Relaxed structures from a DFT study of Te on Si's site at the extrinsic stacking fault on (111) in SiC (F-43m)

They can include metastable forms and reference structures, such as a clean host or a free molecule. Learned potentials proposed many of the starting structures, and made any amorphous part.

A guest at one site (C120Si119Te), relaxed in r2SCAN:
240
Lattice="9.2414 -5.3355 0 0 10.671 0 0 0 25.1666" pbc="T T T"
C 4.621 -2.668 1.876
C 7.702 -2.669 1.873
C 0.001 0 1.875
C 3.08 0 1.876
C 6.161 -0.001 1.875
C 1.541 2.668 1.876
C 4.621 2.668 1.875
C 7.701 2.667 1.876
C 0.001 5.336 1.875
C 3.081 5.336 1.875
C 6.163 5.336 1.873
C 1.54 8.004 1.876
Si 6.161 -3.557 2.499
Si 1.54 -0.889 2.501
Si 4.62 -0.889 2.501
Si 7.701 -0.891 2.498
Si 0.001 1.779 2.5
Si 3.081 1.779 2.501
Si 6.16 1.778 2.5
Si 1.541 4.448 2.5
Si 4.622 4.447 2.498
Si 7.702 4.446 2.5
Si 0 7.114 2.501
Si 3.08 7.115 2.501
C 6.158 -3.555 4.384
C 9.239 -3.555 4.385
C 1.538 -0.888 4.386
C 4.616 -0.886 4.386
C 7.698 -0.891 4.38
C 3.078 1.781 4.386
C 6.157 1.779 4.385
C 9.238 1.78 4.386
C 1.539 4.45 4.385
C 7.699 4.448 4.385
C 4.621 4.45 4.38
C 3.076 7.117 4.386
Si 7.699 -4.444 5.008
Si 3.076 -1.776 5.013
Si 6.156 -1.776 5.007
Si 9.239 -1.776 5.007
Si 1.537 0.891 5.011
Si 4.616 0.892 5.013
Si 7.697 0.885 5.005
Si 3.082 3.563 5.005
Si 6.158 3.558 5.007
Si 9.239 3.56 5.011
Si 1.536 6.228 5.013
Si 4.616 6.229 5.007
C 7.694 -4.441 6.893
C 3.073 -1.774 6.901
C 6.15 -1.773 6.89
C 9.238 -1.775 6.892
C 1.534 0.893 6.897
C 4.612 0.894 6.902
C 7.694 0.88 6.886
C 3.085 3.569 6.886
C 6.157 3.559 6.892
C 9.236 3.561 6.897
C 1.532 6.23 6.902
C 4.611 6.232 6.89
Si 9.232 -5.33 7.52
Si 4.613 -2.663 7.522
Si 7.689 -2.659 7.509
Si 3.072 0.005 7.528
Si 6.152 0.001 7.522
Si 9.234 0 7.523
Si 1.55 2.679 7.502
Si 4.617 2.674 7.523
Si 7.697 2.654 7.502
Si 3.075 5.344 7.522
Si 6.148 5.343 7.509
Si 1.532 8.009 7.528
C 9.215 -5.32 9.423
C 4.611 -2.662 9.411
C 7.682 -2.65 9.387
C 3.067 0.004 9.42
C 6.146 0.001 9.411
C 9.233 0 9.414
C 7.695 2.641 9.372
C 1.561 2.687 9.372
C 4.617 2.675 9.414
C 3.072 5.349 9.411
C 6.137 5.344 9.387
C 1.53 8.014 9.42
Si 6.155 -3.553 10.03
Si 1.517 -0.875 10.039
Si 4.608 -0.888 10.048
Si 7.688 -0.88 10.047
Si 0.006 1.841 9.972
Si 3.076 1.787 10.038
Si 6.151 1.776 10.043
Si 9.232 1.778 10.038
Si 7.651 4.41 9.972
Si 1.538 4.457 10.043
Si 4.607 4.454 10.047
Si 3.073 7.125 10.048
C 0.057 2.063 11.799
C 7.485 4.256 11.799
C 6.162 -3.557 11.925
C 4.595 -0.894 11.946
C 7.674 -0.859 11.943
C 6.121 1.744 11.944
C 3.075 1.79 11.939
C 9.23 1.779 11.939
C 1.551 4.499 11.943
C 4.581 4.456 11.943
C 3.073 7.139 11.946
C 1.528 -0.882 11.95
Si 4.619 -2.666 12.57
Si 7.686 -2.633 12.567
Si 3.075 0.02 12.587
Si 6.132 -0.009 12.575
Si 9.233 0.004 12.571
Si 7.661 2.592 12.562
Si 1.586 2.741 12.562
Si 4.614 2.674 12.571
Si 6.124 5.333 12.567
Si 3.074 5.365 12.575
Si 1.52 7.999 12.587
Te 8.976 -5.182 12.691
C 4.636 -2.676 14.462
C 7.725 -2.671 14.464
C 3.101 -0.004 14.473
C 6.17 -0.009 14.463
C 1.552 2.659 14.461
C 4.631 2.662 14.462
C 7.715 2.662 14.461
C 0.011 5.33 14.462
C 3.093 5.332 14.464
C 6.176 5.317 14.464
C 1.554 7.988 14.473
C 0.093 -0.054 14.766
Si 7.706 -4.449 15.126
Si 3.094 -1.786 15.105
Si 6.177 -1.786 15.1
Si 4.641 0.884 15.101
Si 7.71 0.877 15.099
Si 6.171 3.546 15.103
Si 0.015 3.554 15.103
Si 3.096 3.556 15.099
Si 1.555 6.211 15.101
Si 4.635 6.215 15.1
Si 1.609 0.895 15.174
Si 0.03 8.83 15.175
C 7.706 -4.449 17.018
C 3.09 -1.784 16.999
C 6.173 -1.787 16.993
C 1.578 0.902 17.046
C 4.637 0.883 16.994
C 7.712 0.877 16.993
C 0.015 3.548 16.998
C 6.177 3.548 16.998
C 3.096 3.554 16.993
C 1.554 6.214 16.994
C 4.634 6.219 16.993
C 0.008 8.854 17.046
Si 4.633 -2.675 17.621
Si 7.712 -2.673 17.629
Si 0.016 -0.009 17.626
Si 3.104 -0.005 17.64
Si 6.174 -0.01 17.62
Si 7.706 2.648 17.642
Si 1.559 2.674 17.642
Si 4.634 2.662 17.621
Si 0.012 5.327 17.621
Si 3.095 5.33 17.62
Si 6.172 5.329 17.629
Si 1.557 7.986 17.64
C 4.632 -2.674 19.508
C 7.712 -2.67 19.512
C 0.011 -0.006 19.513
C 3.096 -0.008 19.519
C 6.171 -0.007 19.507
C 1.55 2.671 19.521
C 4.629 2.661 19.508
C 7.704 2.658 19.521
C 0.01 5.332 19.508
C 3.091 5.331 19.507
C 6.169 5.328 19.512
C 1.555 7.994 19.519
Si 6.171 -3.563 20.135
Si 1.551 -0.895 20.14
Si 4.633 -0.897 20.14
Si 7.711 -0.893 20.136
Si 0.01 1.774 20.138
Si 3.09 1.774 20.139
Si 6.166 1.77 20.14
Si 1.55 4.446 20.14
Si 4.629 4.44 20.136
Si 7.71 4.44 20.138
Si 0.009 7.108 20.139
Si 3.094 7.108 20.14
C 6.168 -3.561 22.021
C 1.548 -0.893 22.024
C 4.629 -0.894 22.024
C 7.708 -0.892 22.021
C 0.007 1.775 22.022
C 3.087 1.775 22.023
C 6.165 1.773 22.024
C 1.547 4.446 22.024
C 4.627 4.442 22.021
C 7.708 4.442 22.022
C 0.007 7.11 22.023
C 3.089 7.109 22.024
Si 7.708 -4.45 22.647
Si 3.088 -1.783 22.648
Si 6.168 -1.783 22.648
Si 1.546 0.886 22.648
Si 4.626 0.885 22.649
Si 7.707 0.886 22.648
Si 0.007 3.555 22.647
Si 3.086 3.554 22.648
Si 6.167 3.553 22.647
Si 1.547 6.223 22.649
Si 4.628 6.221 22.648
Si 0.006 8.889 22.648
C 7.705 -4.448 24.531
C 3.084 -1.781 24.533
C 6.165 -1.781 24.532
C 1.544 0.888 24.532
C 4.624 0.887 24.533
C 7.705 0.887 24.532
C 0.004 3.556 24.532
C 3.084 3.555 24.532
C 6.164 3.555 24.532
C 1.544 6.224 24.533
C 4.625 6.223 24.532
C 0.003 8.89 24.532
Si 4.624 -2.67 25.157
Si 7.705 -2.67 25.156
Si 0.003 -0.002 25.157
Si 3.083 -0.002 25.158
Si 6.164 -0.002 25.157
Si 1.544 2.667 25.157
Si 4.624 2.666 25.157
Si 7.704 2.666 25.157
Si 0.003 5.334 25.157
Si 3.084 5.334 25.157
Si 6.165 5.334 25.156
Si 1.543 8.002 25.158

A guest at one site (C120Si119Te), relaxed in r2SCAN:
240
Lattice="9.2414 -5.3355 0 0 10.671 0 0 0 25.1666" pbc="T T T"
C 4.621 -2.668 1.879
C 7.701 -2.667 1.879
C 0 0 1.879
C 3.08 0 1.877
C 6.161 0.001 1.879
C 1.54 2.667 1.877
C 4.621 2.668 1.879
C 7.702 2.668 1.879
C 0 5.336 1.879
C 3.081 5.335 1.879
C 6.162 5.336 1.879
C 1.541 8.003 1.879
Si 6.162 -3.556 2.505
Si 1.541 -0.889 2.503
Si 4.62 -0.888 2.501
Si 7.702 -0.888 2.504
Si 0 1.779 2.503
Si 3.081 1.779 2.503
Si 6.163 1.78 2.504
Si 1.541 4.445 2.501
Si 4.623 4.447 2.504
Si 7.702 4.447 2.505
Si 0.001 7.114 2.505
Si 3.082 7.113 2.504
C 6.165 -3.554 4.39
C 1.543 -0.888 4.388
C 4.621 -0.885 4.384
C 7.704 -0.886 4.389
C 0.003 1.78 4.388
C 3.084 1.78 4.387
C 6.166 1.782 4.39
C 1.544 4.445 4.384
C 4.626 4.449 4.39
C 7.704 4.448 4.389
C 0.004 7.115 4.39
C 3.085 7.114 4.389
Si 7.706 -4.445 5.015
Si 3.084 -1.777 5.011
Si 6.16 -1.772 5.009
Si 1.543 0.891 5.012
Si 4.626 0.893 5.01
Si 7.706 0.892 5.017
Si 0.003 3.56 5.011
Si 3.087 3.56 5.01
Si 6.166 3.56 5.017
Si 1.545 6.221 5.009
Si 4.626 6.227 5.017
Si 0.004 8.895 5.015
C 7.708 -4.443 6.901
C 3.085 -1.777 6.896
C 6.157 -1.767 6.89
C 1.549 0.894 6.897
C 4.631 0.897 6.894
C 7.71 0.895 6.905
C 0.004 3.56 6.896
C 3.092 3.562 6.894
C 6.169 3.562 6.905
C 1.549 6.216 6.89
C 4.63 6.229 6.905
C 0.007 8.896 6.901
Si 4.625 -2.661 7.527
Si 7.692 -2.657 7.505
Si 0.01 0.006 7.524
Si 3.095 0.007 7.513
Si 6.167 0.008 7.526
Si 1.554 2.677 7.513
Si 4.629 2.672 7.526
Si 7.71 2.673 7.531
Si 0.008 5.336 7.527
Si 3.091 5.337 7.526
Si 6.17 5.34 7.531
Si 1.546 7.99 7.505
C 4.625 -2.66 9.418
C 7.681 -2.649 9.376
C 0.027 0.016 9.427
C 3.106 0.009 9.391
C 6.17 0.013 9.414
C 1.561 2.685 9.391
C 4.631 2.674 9.415
C 7.712 2.678 9.423
C 0.009 5.335 9.418
C 3.097 5.337 9.414
C 6.176 5.34 9.423
C 1.547 7.976 9.376
Si 6.166 -3.548 10.042
Si 9.236 -3.494 9.976
Si 7.705 -0.879 10.047
Si 3.087 1.782 10.034
Si 7.725 4.46 10.042
Si 0.01 7.114 10.042
Si 3.092 7.112 10.047
Si 1.592 9.746 9.976
Si 4.636 -0.882 10.05
Si 6.169 1.789 10.051
Si 4.634 4.448 10.051
Si 1.555 4.455 10.05
C 9.186 -3.272 11.803
C 1.759 9.591 11.803
C 6.168 -3.546 11.942
C 4.662 -0.88 11.946
C 7.692 -0.836 11.947
C 3.08 1.778 11.929
C 6.169 1.804 11.95
C 4.647 4.441 11.95
C 1.569 4.477 11.946
C 0.013 7.114 11.942
C 3.122 7.079 11.947
C 7.713 4.453 11.953
Si 4.629 -2.662 12.575
Si 7.656 -2.594 12.566
Si 3.12 -0.004 12.57
Si 6.169 0.03 12.579
Si 1.557 2.704 12.57
Si 4.624 2.669 12.574
Si 7.722 2.662 12.591
Si 0.009 5.34 12.575
Si 3.11 5.327 12.579
Si 6.167 5.356 12.591
Si 1.582 7.927 12.566
Te 0.26 0.15 12.692
C 7.69 -2.676 14.465
C 3.066 -0.018 14.467
C 6.149 -0.003 14.467
C 9.232 -0.005 14.466
C 1.517 2.664 14.467
C 4.606 2.659 14.466
C 7.688 2.653 14.477
C 3.072 5.326 14.467
C 6.142 5.332 14.477
C 1.527 7.997 14.465
C 4.612 7.997 14.466
C 9.151 5.283 14.77
Si 6.146 -1.779 15.103
Si 9.227 -1.781 15.107
Si 1.537 0.887 15.131
Si 4.607 0.879 15.104
Si 7.687 0.875 15.105
Si 3.065 3.55 15.104
Si 6.148 3.549 15.109
Si 1.532 6.212 15.103
Si 4.602 6.22 15.105
Si 3.071 8.882 15.107
Si 9.213 3.495 15.178
Si 7.633 6.231 15.178
C 6.146 -1.781 16.997
C 9.227 -1.787 17.001
C 1.536 0.887 17.022
C 4.608 0.883 16.997
C 7.688 0.878 16.998
C 3.069 3.548 16.997
C 9.234 3.519 17.05
C 6.153 3.552 17.002
C 1.531 6.213 16.997
C 4.605 6.219 16.998
C 7.665 6.237 17.05
C 3.066 8.884 17.001
Si 7.683 -2.661 17.646
Si 3.071 -0.007 17.633
Si 6.147 -0.006 17.624
Si 9.23 -0.008 17.625
Si 1.53 2.662 17.633
Si 4.609 2.661 17.625
Si 7.686 2.65 17.644
Si 3.069 5.326 17.624
Si 6.138 5.331 17.644
Si 9.227 5.327 17.63
Si 1.537 7.984 17.646
Si 4.608 7.997 17.625
C 7.692 -2.665 19.525
C 3.074 -0.007 19.516
C 6.151 -0.005 19.511
C 9.232 -0.004 19.511
C 1.531 2.665 19.516
C 4.611 2.662 19.511
C 7.687 2.659 19.523
C 3.072 5.329 19.511
C 6.147 5.328 19.523
C 9.231 5.329 19.517
C 1.538 7.993 19.525
C 4.613 7.997 19.511
Si 9.232 -3.561 20.142
Si 4.613 -0.895 20.14
Si 7.692 -0.889 20.144
Si 3.071 1.773 20.139
Si 6.149 1.772 20.143
Si 9.234 1.773 20.143
Si 1.531 4.442 20.14
Si 4.609 4.439 20.143
Si 7.691 4.44 20.144
Si 3.076 7.106 20.144
Si 6.152 7.11 20.143
Si 1.532 9.776 20.142
C 9.235 -3.56 22.026
C 4.615 -0.894 22.025
C 7.695 -0.89 22.027
C 3.074 1.775 22.024
C 6.153 1.774 22.027
C 9.236 1.775 22.027
C 1.534 4.444 22.025
C 4.613 4.441 22.027
C 7.694 4.442 22.027
C 3.077 7.109 22.027
C 6.155 7.111 22.027
C 1.535 9.778 22.026
Si 6.156 -1.781 22.652
Si 9.235 -1.781 22.651
Si 1.534 0.886 22.65
Si 4.614 0.885 22.651
Si 7.695 0.887 22.653
Si 3.074 3.553 22.651
Si 6.154 3.553 22.652
Si 9.236 3.554 22.652
Si 1.535 6.221 22.652
Si 4.616 6.22 22.653
Si 7.696 6.222 22.652
Si 3.076 8.888 22.651
C 6.158 -1.78 24.536
C 9.238 -1.78 24.535
C 1.537 0.887 24.535
C 4.617 0.887 24.536
C 7.698 0.888 24.537
C 3.077 3.555 24.536
C 6.158 3.555 24.536
C 9.239 3.555 24.536
C 1.538 6.223 24.536
C 4.618 6.222 24.537
C 7.698 6.223 24.536
C 3.078 8.89 24.535
Si 7.699 -2.669 25.161
Si 3.077 -0.002 25.16
Si 6.158 -0.001 25.161
Si 9.239 -0.001 25.161
Si 1.537 2.666 25.16
Si 4.618 2.666 25.161
Si 7.699 2.667 25.162
Si 3.078 5.333 25.161
Si 6.159 5.334 25.162
Si 9.239 5.334 25.161
Si 1.538 8.001 25.161
Si 4.619 8.001 25.161

A guest at one site (C120Si119Te), relaxed in r2SCAN:
240
Lattice="9.2414 -5.3355 0 0 10.671 0 0 0 25.1666" pbc="T T T"
C 7.7 -2.67 1.875
C 3.079 -0.001 1.877
C 6.16 -0.002 1.875
C 9.24 -0.001 1.876
C 1.539 2.667 1.877
C 4.619 2.666 1.875
C 7.7 2.667 1.875
C 3.079 5.335 1.875
C 6.16 5.334 1.875
C 9.24 5.335 1.876
C 1.538 8.004 1.875
C 4.619 8.002 1.876
Si 9.24 -3.558 2.503
Si 4.619 -0.891 2.503
Si 7.7 -0.893 2.5
Si 3.079 1.777 2.504
Si 6.159 1.777 2.501
Si 9.239 1.778 2.502
Si 1.538 4.445 2.503
Si 4.618 4.445 2.5
Si 7.699 4.445 2.502
Si 3.077 7.114 2.5
Si 6.159 7.112 2.502
Si 1.539 9.781 2.503
C 9.237 -3.56 4.387
C 4.616 -0.892 4.387
C 7.696 -0.897 4.382
C 3.075 1.775 4.389
C 6.156 1.774 4.383
C 9.235 1.776 4.386
C 1.535 4.443 4.387
C 4.615 4.444 4.383
C 7.696 4.443 4.385
C 3.071 7.114 4.382
C 6.156 7.11 4.386
C 1.536 9.78 4.387
Si 6.155 -1.783 5.011
Si 9.237 -1.783 5.012
Si 1.533 0.885 5.016
Si 4.617 0.886 5.013
Si 7.694 0.879 5.005
Si 3.076 3.555 5.013
Si 6.154 3.553 5.008
Si 9.236 3.556 5.012
Si 1.533 6.221 5.012
Si 4.608 6.223 5.005
Si 7.698 6.22 5.012
Si 3.075 8.89 5.012
C 6.15 -1.786 6.898
C 9.235 -1.786 6.899
C 1.53 0.883 6.904
C 4.615 0.886 6.898
C 7.691 0.87 6.882
C 3.075 3.553 6.898
C 6.153 3.552 6.891
C 9.233 3.552 6.897
C 1.529 6.219 6.898
C 4.599 6.225 6.882
C 7.693 6.22 6.897
C 3.071 8.89 6.899
Si 7.689 -2.673 7.519
Si 3.076 0 7.521
Si 6.151 -0.009 7.523
Si 9.23 -0.007 7.523
Si 7.695 2.643 7.499
Si 1.538 2.664 7.52
Si 4.615 2.664 7.526
Si 3.069 5.331 7.523
Si 6.136 5.342 7.499
Si 9.229 5.328 7.529
Si 1.53 7.995 7.52
Si 4.61 7.997 7.523
C 7.688 -2.667 9.407
C 3.077 -0.001 9.408
C 6.147 -0.01 9.411
C 9.23 -0.01 9.415
C 7.694 2.62 9.359
C 1.538 2.666 9.408
C 4.613 2.663 9.416
C 3.065 5.329 9.411
C 9.213 5.319 9.442
C 6.116 5.353 9.359
C 1.534 7.991 9.408
C 4.606 7.998 9.415
Si 9.231 -3.544 10.003
Si 4.613 -0.899 10.045
Si 7.687 -0.891 10.042
Si 3.074 1.774 10.04
Si 6.151 1.774 10.047
Si 9.228 1.773 10.025
Si 1.528 4.444 10.044
Si 4.612 4.439 10.047
Si 7.594 4.384 9.971
Si 3.072 7.103 10.042
Si 6.15 7.104 10.025
Si 1.545 9.767 10.004
C 7.27 4.196 11.709
C 1.677 -0.951 11.9
C 4.623 -0.92 11.946
C 7.685 -0.885 11.944
C 6.105 1.699 11.946
C 3.066 1.77 11.944
C 9.221 1.784 11.931
C 0.016 1.931 11.898
C 4.524 4.437 11.946
C 1.516 4.465 11.946
C 3.076 7.098 11.944
C 6.156 7.093 11.931
Si 7.623 2.604 12.532
Si 6.067 5.299 12.532
Si 7.664 -2.642 12.573
Si 3.13 0.006 12.585
Si 6.141 -0.034 12.577
Si 9.223 0.003 12.569
Si 1.571 2.708 12.584
Si 4.606 2.659 12.565
Si 3.041 5.336 12.577
Te 9.17 5.297 12.637
Si 1.543 7.958 12.573
Si 4.614 7.986 12.569
C 7.713 2.688 14.444
C 6.185 5.335 14.444
C 4.63 -2.667 14.462
C 7.712 -2.669 14.464
C 3.1 0.007 14.475
C 6.172 -0.001 14.468
C 1.557 2.681 14.475
C 4.629 2.672 14.462
C 0.006 5.342 14.462
C 3.085 5.346 14.468
C 1.545 8.012 14.465
C 0.073 0.041 14.754
Si 3.094 -1.774 15.105
Si 6.168 -1.775 15.104
Si 4.643 0.895 15.105
Si 7.71 0.899 15.093
Si 0.011 3.566 15.105
Si 3.097 3.572 15.105
Si 6.172 3.563 15.094
Si 1.548 6.228 15.104
Si 4.634 6.227 15.093
Si 7.69 -4.424 15.157
Si 1.613 0.931 15.182
Si 0.014 8.871 15.158
C 7.702 -4.433 17.03
C 3.091 -1.77 16.999
C 6.173 -1.773 16.995
C 4.64 0.897 16.997
C 7.713 0.897 16.989
C 0.013 3.561 16.999
C 3.097 3.569 16.997
C 6.176 3.565 16.992
C 1.551 6.231 16.995
C 4.634 6.231 16.989
C 0.012 8.886 17.03
C 1.589 0.917 17.053
Si 4.633 -2.663 17.622
Si 7.71 -2.655 17.636
Si 0.022 0.012 17.629
Si 3.109 0.008 17.646
Si 6.176 0.007 17.621
Si 1.562 2.688 17.646
Si 4.635 2.676 17.623
Si 7.708 2.669 17.634
Si 0.011 5.343 17.622
Si 3.094 5.345 17.621
Si 6.166 5.34 17.634
Si 1.556 8.004 17.636
C 4.632 -2.664 19.507
C 7.711 -2.659 19.516
C 0.012 0.006 19.514
C 3.098 0.001 19.523
C 6.172 0.005 19.507
C 1.55 2.682 19.523
C 4.63 2.673 19.508
C 7.707 2.671 19.514
C 0.009 5.343 19.507
C 3.09 5.343 19.507
C 6.167 5.338 19.514
C 1.553 8.007 19.516
Si 6.17 -3.553 20.138
Si 1.552 -0.885 20.142
Si 4.635 -0.887 20.142
Si 7.711 -0.882 20.14
Si 0.01 1.786 20.142
Si 3.091 1.784 20.141
Si 6.168 1.782 20.139
Si 4.628 4.45 20.139
Si 1.549 4.457 20.142
Si 7.71 4.451 20.139
Si 0.008 7.119 20.138
Si 3.092 7.119 20.14
C 6.167 -3.554 22.022
C 1.547 -0.886 22.024
C 4.63 -0.888 22.024
C 7.708 -0.885 22.023
C 0.006 1.782 22.024
C 3.087 1.782 22.024
C 6.166 1.781 22.022
C 4.625 4.449 22.022
C 7.707 4.449 22.022
C 1.546 4.453 22.024
C 0.006 7.118 22.022
C 3.088 7.117 22.023
Si 7.707 -4.444 22.649
Si 3.088 -1.776 22.65
Si 7.707 0.893 22.649
Si 0.006 3.561 22.65
Si 6.166 3.56 22.648
Si 4.627 6.227 22.649
Si 0.005 8.896 22.649
Si 6.168 -1.777 22.65
Si 1.546 0.892 22.65
Si 4.626 0.891 22.65
Si 3.085 3.561 22.65
Si 1.546 6.23 22.65
C 7.704 -4.446 24.532
C 3.084 -1.777 24.533
C 6.165 -1.778 24.533
C 1.543 0.891 24.533
C 4.623 0.89 24.533
C 7.704 0.891 24.532
C 0.003 3.559 24.533
C 3.083 3.559 24.533
C 6.163 3.558 24.532
C 1.543 6.227 24.533
C 4.623 6.226 24.532
C 0.002 8.894 24.532
Si 4.623 -2.667 25.159
Si 7.704 -2.668 25.159
Si 0.002 0.001 25.159
Si 3.083 0.001 25.16
Si 6.163 0 25.159
Si 1.542 2.669 25.16
Si 4.622 2.668 25.159
Si 7.703 2.669 25.159
Si 0.002 5.337 25.159
Si 3.082 5.337 25.159
Si 6.163 5.336 25.159
Si 1.542 8.005 25.159

A guest at one site (C120Si119Te), relaxed in r2SCAN:
240
Lattice="9.2414 -5.3355 0 0 10.671 0 0 0 25.1666" pbc="T T T"
C 7.702 -2.67 1.876
C 0 -0.001 1.875
C 3.082 -0.001 1.876
C 6.162 -0.001 1.875
C 1.541 2.666 1.876
C 4.621 2.666 1.875
C 7.702 2.667 1.873
C 0 5.334 1.876
C 3.08 5.334 1.875
C 6.161 5.334 1.876
C 1.54 8.003 1.873
C 4.621 8.002 1.875
Si 4.622 -0.891 2.5
Si 7.702 -0.892 2.5
Si 0 1.777 2.501
Si 3.081 1.776 2.501
Si 6.163 1.777 2.498
Si 1.54 4.443 2.501
Si 4.62 4.444 2.5
Si 7.701 4.445 2.5
Si 0 7.112 2.499
Si 3.08 7.113 2.498
Si 6.161 7.112 2.501
Si 1.541 9.78 2.5
C 4.623 -0.894 4.385
C 7.702 -0.897 4.386
C 0 1.774 4.386
C 3.082 1.773 4.386
C 6.164 1.775 4.38
C 1.54 4.439 4.386
C 4.619 4.441 4.385
C 7.701 4.442 4.385
C 0 7.109 4.384
C 3.078 7.11 4.38
C 6.161 7.108 4.386
C 1.541 9.777 4.384
Si 6.162 -1.786 5.013
Si 1.54 0.884 5.011
Si 4.627 0.886 5.005
Si 7.702 0.881 5.007
Si 0 3.55 5.013
Si 3.081 3.55 5.013
Si 6.161 3.552 5.007
Si 1.54 6.217 5.007
Si 4.615 6.221 5.005
Si 7.702 6.219 5.011
Si 0 8.888 5.008
Si 3.082 8.887 5.007
C 6.162 -1.79 6.901
C 1.541 0.88 6.897
C 4.633 0.885 6.886
C 7.703 0.875 6.89
C 0 3.546 6.901
C 3.08 3.546 6.901
C 6.161 3.551 6.892
C 1.539 6.211 6.89
C 4.609 6.221 6.886
C 7.702 6.216 6.897
C 0 8.882 6.893
C 3.082 8.886 6.892
Si 7.702 -2.679 7.528
Si 3.095 0.001 7.502
Si 6.165 -0.011 7.522
Si 1.54 2.657 7.527
Si 4.625 2.66 7.523
Si 7.701 2.651 7.509
Si 0.001 5.325 7.522
Si 3.077 5.325 7.522
Si 6.147 5.336 7.502
Si 1.542 7.986 7.509
Si 4.618 7.995 7.523
Si 0 10.658 7.52
C 7.705 -2.684 9.42
C 3.108 0.007 9.372
C 6.169 -0.016 9.41
C 7.697 2.64 9.387
C 1.537 2.652 9.419
C 4.626 2.659 9.414
C 0 5.323 9.411
C 3.074 5.32 9.41
C 6.135 5.342 9.372
C 1.546 7.976 9.387
C 4.617 7.994 9.414
C 0.001 10.639 9.423
Si 1.598 -0.917 9.972
Si 4.629 -0.899 10.043
Si 7.707 -0.903 10.048
Si 0.001 1.75 10.039
Si 3.086 1.769 10.038
Si 6.161 1.761 10.047
Si 1.535 4.433 10.048
Si 4.614 4.437 10.043
Si 7.645 4.419 9.972
Si 0.001 7.105 10.03
Si 3.082 7.096 10.047
Si 6.156 7.104 10.038
C 1.815 -0.984 11.799
C 7.428 4.352 11.799
C 4.672 -0.908 11.943
C 7.719 -0.91 11.946
C 6.15 1.738 11.943
C 0.001 1.763 11.95
C 3.088 1.766 11.939
C 1.523 4.425 11.946
C 4.571 4.427 11.943
C 0.001 7.113 11.925
C 3.093 7.073 11.943
C 6.155 7.102 11.939
Si 7.688 -2.685 12.587
Si 3.167 0.001 12.561
Si 6.184 -0.022 12.575
Si 7.68 2.635 12.567
Si 1.555 2.651 12.587
Si 4.623 2.657 12.571
Si 0.001 5.331 12.57
Si 3.059 5.313 12.575
Si 6.075 5.337 12.561
Si 1.563 7.971 12.567
Si 4.62 7.992 12.571
Te 0.001 10.363 12.691
C 4.622 -2.658 14.462
C 7.695 -2.65 14.473
C 3.079 0.013 14.461
C 6.165 0.011 14.463
C 1.547 2.686 14.473
C 4.621 2.678 14.462
C 7.693 2.689 14.464
C 3.078 5.346 14.463
C 6.163 5.349 14.461
C 0.001 5.351 14.462
C 1.55 8.024 14.464
C 0.001 0.105 14.766
Si 3.086 -1.766 15.103
Si 6.157 -1.76 15.101
Si 4.628 0.901 15.099
Si 7.7 0.905 15.1
Si 0 3.571 15.105
Si 3.086 3.575 15.101
Si 6.157 3.57 15.103
Si 1.542 6.241 15.1
Si 4.614 6.237 15.099
Si 0.001 8.896 15.126
Si 7.662 -4.391 15.174
Si 1.58 0.945 15.174
C 7.672 -4.422 17.046
C 3.081 -1.762 16.998
C 6.159 -1.763 16.994
C 1.57 0.914 17.046
C 4.626 0.903 16.993
C 7.703 0.902 16.993
C 0.001 3.566 16.999
C 3.084 3.573 16.994
C 6.162 3.573 16.998
C 1.539 6.238 16.993
C 4.616 6.238 16.993
C 0 8.896 17.018
Si 4.62 -2.655 17.621
Si 7.694 -2.647 17.64
Si 0 0.016 17.626
Si 3.096 0.012 17.642
Si 6.164 0.014 17.62
Si 1.548 2.689 17.64
Si 4.622 2.681 17.621
Si 7.701 2.679 17.629
Si 0.001 5.348 17.621
Si 3.079 5.35 17.62
Si 6.147 5.347 17.642
Si 1.541 8.014 17.629
C 4.623 -2.659 19.508
C 7.701 -2.652 19.519
C 0 0.011 19.513
C 3.088 0.006 19.521
C 6.163 0.01 19.507
C 1.541 2.683 19.519
C 4.62 2.676 19.508
C 7.699 2.676 19.512
C 0.001 5.346 19.507
C 3.08 5.346 19.507
C 6.154 5.341 19.521
C 1.543 8.012 19.512
Si 6.161 -3.549 20.139
Si 1.542 -0.88 20.138
Si 4.626 -0.883 20.14
Si 7.702 -0.877 20.14
Si 0 1.789 20.14
Si 3.082 1.787 20.139
Si 6.16 1.787 20.136
Si 1.54 4.459 20.14
Si 4.617 4.453 20.14
Si 7.701 4.455 20.138
Si 0.001 7.124 20.135
Si 3.082 7.123 20.136
C 6.161 -3.551 22.023
C 1.541 -0.883 22.022
C 4.624 -0.885 22.024
C 7.702 -0.881 22.023
C 0 1.785 22.024
C 3.081 1.784 22.023
C 6.16 1.784 22.021
C 1.54 4.454 22.023
C 4.618 4.451 22.024
C 7.701 4.452 22.022
C 0 7.121 22.021
C 3.082 7.12 22.021
Si 7.702 -4.441 22.648
Si 3.082 -1.773 22.647
Si 6.163 -1.773 22.649
Si 1.541 0.894 22.648
Si 4.622 0.894 22.648
Si 7.702 0.896 22.648
Si 0 3.564 22.648
Si 3.079 3.562 22.649
Si 6.16 3.562 22.647
Si 1.541 6.232 22.648
Si 4.621 6.23 22.648
Si 0 8.898 22.647
C 7.701 -4.444 24.532
C 3.081 -1.776 24.532
C 6.162 -1.776 24.533
C 1.541 0.891 24.532
C 4.621 0.891 24.532
C 7.702 0.892 24.532
C 0 3.56 24.533
C 3.08 3.559 24.533
C 6.161 3.559 24.532
C 1.541 6.228 24.532
C 4.621 6.227 24.532
C 0 8.895 24.531
Si 4.622 -2.666 25.157
Si 7.702 -2.666 25.158
Si 0 0.002 25.157
Si 3.081 0.002 25.157
Si 6.162 0.002 25.157
Si 1.54 2.669 25.158
Si 4.621 2.669 25.157
Si 7.702 2.67 25.156
Si 0 5.338 25.157
Si 3.08 5.337 25.157
Si 6.161 5.337 25.157
Si 1.54 8.006 25.156
